Relaxed structures from a DFT study of S on As's site at the Ga core of the Lomer edge dislocation in GaAs (F-43m)

They can include metastable forms and reference structures, such as a clean host or a free molecule. Learned potentials proposed many of the starting structures, and made any amorphous part.

The defect in the dipole's cell (As279Ga280S, net moment 1 μB), relaxed in r2SCAN:
560
Lattice="19.9079 -20.1493 -2.0116 19.9108 20.1493 1.9971 0 0 16.0337" pbc="T T T"
Ga 19.949 -18 -0.008
As 22.045 -16.564 -0.009
As 18.079 -16.499 -0.007
Ga 24.436 -12.289 -0.009
Ga 20.447 -12.245 -0.008
Ga 16.542 -12.133 -0.012
Ga 12.632 -11.982 -0.006
As 26.512 -10.891 -0.01
As 18.533 -10.752 -0.007
As 22.46 -10.811 -0.008
As 10.615 -10.677 -0.002
As 14.629 -10.665 -0.015
Ga 8.618 -6.676 0.011
Ga 12.613 -6.676 0.009
Ga 16.511 -6.564 -0.002
Ga 20.379 -6.475 -0.007
Ga 24.39 -6.467 -0.009
Ga 28.479 -6.387 -0.01
Ga 32.572 -6.387 -0.011
As 10.615 -5.386 -0.005
As 6.718 -5.225 0.003
As 14.513 -5.225 0.001
As 18.364 -5.036 -0.005
As 22.326 -5.026 -0.008
As 26.365 -4.976 -0.009
As 34.685 -4.976 -0.013
As 30.525 -4.867 -0.011
Ga 9.4 -1.256 -0.013
Ga 11.833 -1.257 -0.013
Ga 5.548 -0.819 0.002
Ga 15.684 -0.818 -0.002
Ga 1.536 -0.739 0
Ga 19.697 -0.739 -0.007
Ga 23.734 -0.697 -0.007
Ga 37.318 -0.696 -0.015
Ga 27.806 -0.625 -0.01
Ga 33.244 -0.624 -0.012
As 19.551 -19.398 1.997
Ga 18.297 -15.084 1.995
Ga 22.26 -15.141 1.995
As 20.335 -13.665 1.996
As 24.351 -13.745 1.994
As 16.473 -13.512 1.993
Ga 18.539 -9.36 1.998
Ga 22.466 -9.365 1.996
Ga 26.506 -9.401 1.994
Ga 10.615 -9.334 2.001
Ga 14.634 -9.334 1.999
As 8.604 -8.021 2.006
As 12.626 -8.022 2.005
As 16.584 -7.934 2
As 20.478 -7.9 1.997
As 24.472 -7.929 1.995
As 28.51 -7.885 1.994
Ga 10.616 -4.025 2
Ga 6.837 -3.859 2.006
Ga 14.396 -3.86 2.005
Ga 18.171 -3.622 1.999
Ga 22.139 -3.594 1.996
Ga 26.231 -3.518 1.996
Ga 34.82 -3.517 1.991
Ga 30.525 -3.369 1.993
As 8.789 -2.516 1.999
As 12.443 -2.518 1.999
As 5.114 -2.213 2.004
As 16.118 -2.212 2
As 20.055 -2.143 1.997
As 24.064 -2.116 1.997
As 36.986 -2.115 1.99
As 28.223 -2.017 1.994
As 32.826 -2.017 1.993
Ga 8.191 1.901 1.998
Ga 13.042 1.901 1.996
Ga 4.055 2.1 2.004
Ga 17.178 2.101 1.998
Ga 21.193 2.149 1.997
Ga 25.116 2.212 1.995
Ga 35.935 2.211 1.991
Ga 28.788 2.676 1.995
Ga 32.258 2.674 1.991
As 10.616 3.1 1.999
As 6.248 3.459 1.999
As 14.985 3.459 1.996
As 19.096 3.585 1.999
As 23.061 3.651 1.996
As 26.766 3.933 1.995
As 34.281 3.929 1.992
As 30.524 4.273 1.993
Ga 8.603 7.715 2.001
Ga 12.631 7.715 2.001
Ga 16.705 7.86 2
Ga 20.694 7.906 1.996
Ga 24.599 8.018 1.99
Ga 28.508 8.167 1.992
As 10.617 9.238 2.001
As 14.63 9.258 2
As 18.681 9.339 1.998
As 22.607 9.399 1.996
As 26.511 9.485 1.985
Ga 24.631 13.586 1.999
Ga 16.753 13.682 1.999
Ga 20.763 13.675 1.998
As 18.816 15.124 1.998
As 22.778 15.114 1.998
Ga 19.947 -17.996 4.001
As 22.044 -16.563 3.999
As 18.078 -16.494 4.002
Ga 24.437 -12.29 3.998
Ga 20.449 -12.245 4.001
Ga 16.549 -12.142 4.002
Ga 12.632 -11.981 4.004
As 26.513 -10.892 3.997
As 18.535 -10.754 4.002
As 22.462 -10.811 4
As 10.615 -10.676 4.004
As 14.639 -10.679 4.003
Ga 8.628 -6.672 4.006
Ga 12.603 -6.672 4.004
Ga 16.508 -6.563 4.003
Ga 20.379 -6.475 4.001
Ga 24.39 -6.468 3.999
Ga 28.479 -6.387 3.998
Ga 32.572 -6.387 3.997
As 10.615 -5.366 4.005
As 6.721 -5.226 4.005
As 14.51 -5.226 4.003
As 18.363 -5.037 4.002
As 22.327 -5.026 4
As 26.366 -4.977 4
As 34.684 -4.976 3.995
As 30.525 -4.867 3.997
Ga 9.399 -1.238 4.005
Ga 11.833 -1.239 4.006
Ga 5.548 -0.819 4.007
Ga 15.684 -0.819 4.003
Ga 1.535 -0.737 4.009
Ga 19.698 -0.737 4.002
Ga 23.735 -0.696 4.001
Ga 37.318 -0.695 3.994
Ga 27.806 -0.624 3.998
Ga 33.244 -0.623 3.997
As 7.749 0.524 4.006
As 13.482 0.524 4.004
As 3.675 0.698 4.008
As 17.557 0.698 4.002
As 21.59 0.751 4.002
As 25.617 0.832 4
As 35.435 0.831 3.996
As 29.278 1.34 4
As 31.767 1.339 3.996
Ga 10.617 4.629 4.005
Ga 6.41 4.902 4.006
Ga 14.824 4.902 4.003
Ga 18.882 5.008 4.002
Ga 22.843 5.066 3.998
Ga 26.676 5.305 3.998
Ga 34.374 5.303 3.995
Ga 30.525 5.574 3.996
As 8.584 6.207 4.005
As 12.649 6.207 4.004
As 16.79 6.404 4.003
As 20.806 6.485 4.001
As 24.665 6.64 3.995
As 28.515 6.837 3.997
As 32.535 6.836 3.996
Ga 10.617 10.744 4.005
Ga 14.637 10.748 4.004
Ga 18.676 10.784 4.002
Ga 22.602 10.79 4.001
Ga 26.508 10.816 3.999
As 16.669 12.221 4.003
As 24.558 12.217 4.001
As 12.632 12.265 4.004
As 20.663 12.25 4.002
Ga 22.972 16.528 4.002
Ga 19.003 16.556 4.003
As 21.087 18.006 4.002
As 19.552 -19.399 6.004
Ga 18.297 -15.083 6.008
Ga 22.259 -15.14 6.004
As 20.334 -13.664 6.006
As 24.348 -13.741 6.003
As 16.473 -13.511 6.011
Ga 18.539 -9.36 6.005
Ga 22.466 -9.366 6.004
Ga 26.506 -9.401 6.002
Ga 10.615 -9.334 6.007
Ga 14.633 -9.334 6.006
As 8.604 -8.021 6.006
As 12.626 -8.021 6.004
As 16.584 -7.934 6.005
As 20.478 -7.9 6.004
As 24.472 -7.929 6.003
As 28.51 -7.885 6.002
Ga 10.616 -4.025 6.009
Ga 6.836 -3.859 6.004
Ga 14.396 -3.86 6.002
Ga 18.171 -3.622 6.005
Ga 22.139 -3.594 6.004
Ga 26.231 -3.518 6.004
Ga 34.82 -3.518 5.999
Ga 30.525 -3.369 6.001
As 8.789 -2.517 6.012
As 12.443 -2.518 6.012
As 5.114 -2.213 6.01
As 16.118 -2.212 6.006
As 20.055 -2.144 6.005
As 24.064 -2.116 6.005
As 36.986 -2.115 5.998
As 28.223 -2.017 6.002
As 32.826 -2.017 6.001
Ga 8.19 1.902 6.013
Ga 13.043 1.902 6.011
Ga 4.054 2.101 6.012
Ga 17.179 2.101 6.006
Ga 21.195 2.152 6.006
Ga 25.116 2.214 6.004
Ga 35.935 2.213 5.999
Ga 28.788 2.679 6.004
Ga 32.258 2.677 6
As 10.616 3.101 6.011
As 6.247 3.46 6.014
As 14.986 3.459 6.011
As 19.097 3.586 6.007
As 23.062 3.656 6.005
As 26.766 3.935 6.003
As 34.281 3.932 6
As 30.524 4.276 6.001
Ga 8.603 7.715 6.009
Ga 12.631 7.715 6.008
Ga 16.704 7.86 6.007
Ga 20.692 7.905 6.005
Ga 24.591 8.009 6.004
Ga 28.508 8.168 6.002
As 10.617 9.238 6.009
As 14.629 9.258 6.008
As 18.679 9.338 6.006
As 22.605 9.397 6.005
As 26.501 9.471 6.003
Ga 24.634 13.587 6.004
Ga 16.752 13.682 6.007
Ga 20.762 13.675 6.006
As 18.815 15.124 6.006
As 22.778 15.113 6.005
Ga 19.949 -17.999 8.009
As 22.044 -16.563 8.008
As 18.079 -16.499 8.01
Ga 24.435 -12.287 8.007
Ga 20.447 -12.244 8.01
Ga 16.541 -12.133 8.017
Ga 12.632 -11.982 8.014
As 26.512 -10.891 8.006
As 18.533 -10.752 8.011
As 22.459 -10.81 8.009
As 10.614 -10.677 8.011
As 14.629 -10.665 8.021
Ga 8.617 -6.676 8.002
Ga 12.613 -6.676 8
Ga 16.511 -6.564 8.008
Ga 20.379 -6.475 8.008
Ga 24.39 -6.468 8.007
Ga 28.479 -6.387 8.006
Ga 32.572 -6.387 8.005
As 10.615 -5.386 8.015
As 6.718 -5.224 8.007
As 14.513 -5.225 8.005
As 18.364 -5.036 8.009
As 22.326 -5.026 8.008
As 26.365 -4.977 8.008
As 34.685 -4.976 8.003
As 30.525 -4.868 8.006
Ga 9.399 -1.256 8.024
Ga 11.832 -1.257 8.024
Ga 5.548 -0.819 8.012
Ga 15.683 -0.819 8.008
Ga 1.536 -0.738 8.016
Ga 19.697 -0.738 8.009
Ga 23.734 -0.696 8.009
Ga 37.318 -0.695 8.002
Ga 27.806 -0.625 8.006
Ga 33.244 -0.623 8.005
As 7.755 0.516 8.022
As 13.477 0.515 8.02
As 3.676 0.698 8.017
As 17.556 0.698 8.01
As 21.59 0.75 8.01
As 25.616 0.832 8.007
As 35.435 0.831 8.003
As 29.278 1.34 8.007
As 31.767 1.338 8.003
Ga 10.617 4.633 8.013
Ga 6.407 4.909 8.014
Ga 14.827 4.909 8.011
Ga 18.882 5.009 8.011
Ga 22.843 5.067 8.011
Ga 26.676 5.305 8.008
Ga 34.373 5.303 8.005
Ga 30.525 5.574 8.006
As 8.584 6.21 8.014
As 12.649 6.21 8.013
As 16.793 6.408 8.012
As 20.806 6.486 8.01
As 24.666 6.64 8.013
As 28.515 6.837 8.007
As 32.535 6.836 8.006
Ga 10.617 10.744 8.013
Ga 14.637 10.748 8.013
Ga 18.676 10.784 8.01
Ga 22.602 10.79 8.008
Ga 26.508 10.816 8.007
As 16.669 12.221 8.011
As 24.558 12.217 8.006
As 12.632 12.264 8.013
As 20.663 12.25 8.009
Ga 22.972 16.527 8.008
Ga 19.003 16.556 8.011
As 21.087 18.006 8.009
As 19.552 -19.399 10.013
Ga 18.299 -15.087 10.014
Ga 22.26 -15.141 10.012
As 20.335 -13.665 10.014
As 24.348 -13.741 10.011
As 16.475 -13.517 10.015
Ga 18.536 -9.361 10.015
Ga 22.463 -9.364 10.013
Ga 26.504 -9.401 10.011
Ga 10.615 -9.349 10.018
Ga 14.623 -9.319 10.029
As 8.629 -7.999 10.021
As 12.601 -7.999 10.019
As 16.579 -7.93 10.014
As 20.473 -7.898 10.014
As 24.47 -7.929 10.012
As 28.509 -7.885 10.01
Ga 10.616 -4.025 9.988
Ga 6.823 -3.862 10.005
Ga 14.41 -3.863 10.003
Ga 18.17 -3.624 10.012
Ga 22.138 -3.594 10.012
Ga 26.23 -3.519 10.012
Ga 34.821 -3.518 10.007
Ga 30.525 -3.369 10.01
As 8.785 -2.535 10.044
As 12.447 -2.536 10.045
As 5.111 -2.208 10.018
As 16.121 -2.208 10.014
As 20.054 -2.144 10.014
As 24.063 -2.116 10.014
As 36.988 -2.116 10.006
As 28.223 -2.017 10.01
As 32.827 -2.017 10.009
Ga 8.188 1.912 10.017
Ga 13.045 1.912 10.015
Ga 4.055 2.102 10.02
Ga 17.179 2.102 10.014
Ga 21.193 2.15 10.014
Ga 25.116 2.212 10.012
Ga 35.935 2.211 10.008
Ga 28.788 2.676 10.012
Ga 32.258 2.674 10.008
As 10.616 3.105 10.018
As 6.244 3.465 10.019
As 14.989 3.465 10.016
As 19.097 3.586 10.016
As 23.061 3.651 10.013
As 26.766 3.933 10.011
As 34.281 3.93 10.008
As 30.524 4.273 10.009
Ga 8.602 7.716 10.018
Ga 12.632 7.716 10.017
Ga 16.706 7.862 10.016
Ga 20.694 7.906 10.014
Ga 24.599 8.018 10.019
Ga 28.508 8.167 10.012
As 10.617 9.239 10.017
As 14.63 9.259 10.017
As 18.682 9.34 10.015
As 22.608 9.399 10.014
As 26.511 9.485 10.021
Ga 24.631 13.586 10.008
Ga 16.753 13.682 10.015
Ga 20.762 13.674 10.013
As 18.816 15.124 10.015
As 22.778 15.114 10.012
Ga 19.949 -17.999 12.017
As 22.044 -16.564 12.016
As 18.079 -16.499 12.018
Ga 24.436 -12.288 12.016
Ga 20.448 -12.245 12.018
Ga 16.548 -12.141 12.019
Ga 12.633 -11.99 12.02
As 26.512 -10.891 12.015
As 18.534 -10.753 12.018
As 22.459 -10.81 12.017
As 10.615 -10.685 12.021
As 14.634 -10.678 12.019
Ga 8.625 -6.666 12.023
Ga 12.606 -6.667 12.021
Ga 16.492 -6.57 12.02
Ga 20.367 -6.475 12.018
Ga 24.385 -6.468 12.016
Ga 28.478 -6.387 12.015
Ga 32.573 -6.388 12.014
S 10.615 -5.372 12.022
As 6.738 -5.205 12.022
As 14.494 -5.206 12.02
As 18.345 -5.036 12.019
As 22.318 -5.026 12.017
As 26.362 -4.977 12.016
As 34.688 -4.976 12.012
As 30.525 -4.868 12.014
Ga 9.4 -1.223 12.022
Ga 11.832 -1.223 12.023
Ga 5.547 -0.818 12.024
Ga 15.685 -0.818 12.02
Ga 1.535 -0.738 12.025
Ga 19.697 -0.738 12.018
Ga 23.734 -0.696 12.018
Ga 37.318 -0.696 12.01
Ga 27.806 -0.625 12.015
Ga 33.244 -0.624 12.013
As 7.745 0.531 12.023
As 13.487 0.531 12.021
As 3.675 0.699 12.025
As 17.557 0.699 12.018
As 21.589 0.749 12.018
As 25.616 0.831 12.016
As 35.435 0.83 12.012
As 29.278 1.339 12.016
As 31.767 1.337 12.012
Ga 10.617 4.634 12.022
Ga 6.407 4.91 12.023
Ga 14.827 4.909 12.02
Ga 18.882 5.009 12.02
Ga 22.841 5.063 12.017
Ga 26.675 5.302 12.016
Ga 34.374 5.299 12.012
Ga 30.525 5.569 12.014
As 8.584 6.211 12.022
As 12.65 6.211 12.021
As 16.793 6.408 12.021
As 20.806 6.485 12.018
As 24.664 6.635 12.017
As 28.515 6.832 12.014
As 32.535 6.832 12.012
Ga 10.617 10.745 12.022
Ga 14.638 10.749 12.022
Ga 18.679 10.785 12.019
Ga 22.605 10.79 12.018
Ga 26.518 10.831 12.029
As 16.672 12.221 12.02
As 24.562 12.22 12.015
As 12.633 12.265 12.021
As 20.667 12.252 12.019
Ga 22.972 16.526 12.016
Ga 19.005 16.556 12.019
As 21.089 18.006 12.018
As 19.552 -19.4 14.021
Ga 18.299 -15.087 14.023
Ga 22.26 -15.141 14.021
As 20.335 -13.666 14.022
As 24.348 -13.742 14.02
As 16.475 -13.517 14.022
Ga 18.536 -9.361 14.022
Ga 22.463 -9.365 14.021
Ga 26.505 -9.401 14.019
Ga 10.615 -9.348 14.023
Ga 14.624 -9.319 14.01
As 8.629 -7.999 14.025
As 12.602 -7.999 14.024
As 16.58 -7.93 14.025
As 20.474 -7.899 14.022
As 24.47 -7.929 14.02
As 28.509 -7.885 14.019
Ga 6.823 -3.862 14.04
Ga 14.41 -3.862 14.037
Ga 18.17 -3.624 14.025
Ga 22.138 -3.594 14.021
Ga 26.23 -3.519 14.021
Ga 34.821 -3.518 14.016
Ga 30.525 -3.369 14.018
As 8.786 -2.536 14
As 12.446 -2.537 14
As 5.111 -2.208 14.029
As 16.121 -2.208 14.025
As 20.054 -2.144 14.022
As 24.063 -2.116 14.022
As 36.988 -2.116 14.014
As 28.223 -2.018 14.019
As 32.827 -2.017 14.017
Ga 8.188 1.913 14.029
Ga 13.045 1.912 14.026
Ga 4.055 2.101 14.03
Ga 17.179 2.102 14.023
Ga 21.193 2.15 14.023
Ga 25.115 2.211 14.02
Ga 35.935 2.21 14.016
Ga 28.788 2.675 14.02
Ga 32.258 2.673 14.017
As 10.616 3.104 14.025
As 6.244 3.466 14.027
As 14.989 3.465 14.025
As 19.097 3.586 14.024
As 23.061 3.651 14.021
As 26.766 3.931 14.02
As 34.281 3.929 14.016
As 30.524 4.272 14.018
Ga 8.603 7.716 14.027
Ga 12.631 7.716 14.026
Ga 16.706 7.861 14.025
Ga 20.693 7.905 14.022
Ga 24.592 8.01 14.021
Ga 28.507 8.16 14.019
As 10.617 9.239 14.026
As 14.63 9.259 14.026
As 18.681 9.339 14.023
As 22.606 9.398 14.021
As 26.506 9.472 14.02
Ga 24.651 13.58 14.02
Ga 16.758 13.682 14.024
Ga 20.774 13.675 14.023
As 18.824 15.123 14.023
As 22.797 15.114 14.022
Ga 10.617 -4.028 14.053
As 7.755 0.515 16.023
As 13.477 0.515 16.021
As 3.676 0.698 16.033
As 17.557 0.698 16.027
As 21.589 0.749 16.027
As 25.616 0.831 16.025
As 35.435 0.83 16.02
As 29.278 1.339 16.025
As 31.767 1.337 16.021
Ga 10.617 4.632 16.031
Ga 6.407 4.909 16.032
Ga 14.827 4.908 16.029
Ga 18.882 5.008 16.028
Ga 22.841 5.063 16.025
Ga 26.675 5.302 16.024
Ga 34.374 5.299 16.021
Ga 30.525 5.569 16.022
As 8.584 6.21 16.031
As 12.649 6.21 16.03
As 16.793 6.407 16.029
As 20.806 6.485 16.026
As 24.664 6.635 16.024
As 28.515 6.832 16.024
As 32.535 6.832 16.023
Ga 10.617 10.745 16.03
Ga 14.638 10.749 16.03
Ga 18.678 10.785 16.027
Ga 22.605 10.79 16.025
Ga 26.518 10.831 16.01
As 16.672 12.221 16.028
As 24.562 12.22 16.026
As 12.633 12.265 16.03
As 20.667 12.251 16.026
Ga 22.973 16.526 16.028
Ga 19.005 16.556 16.028
As 21.089 18.005 16.026
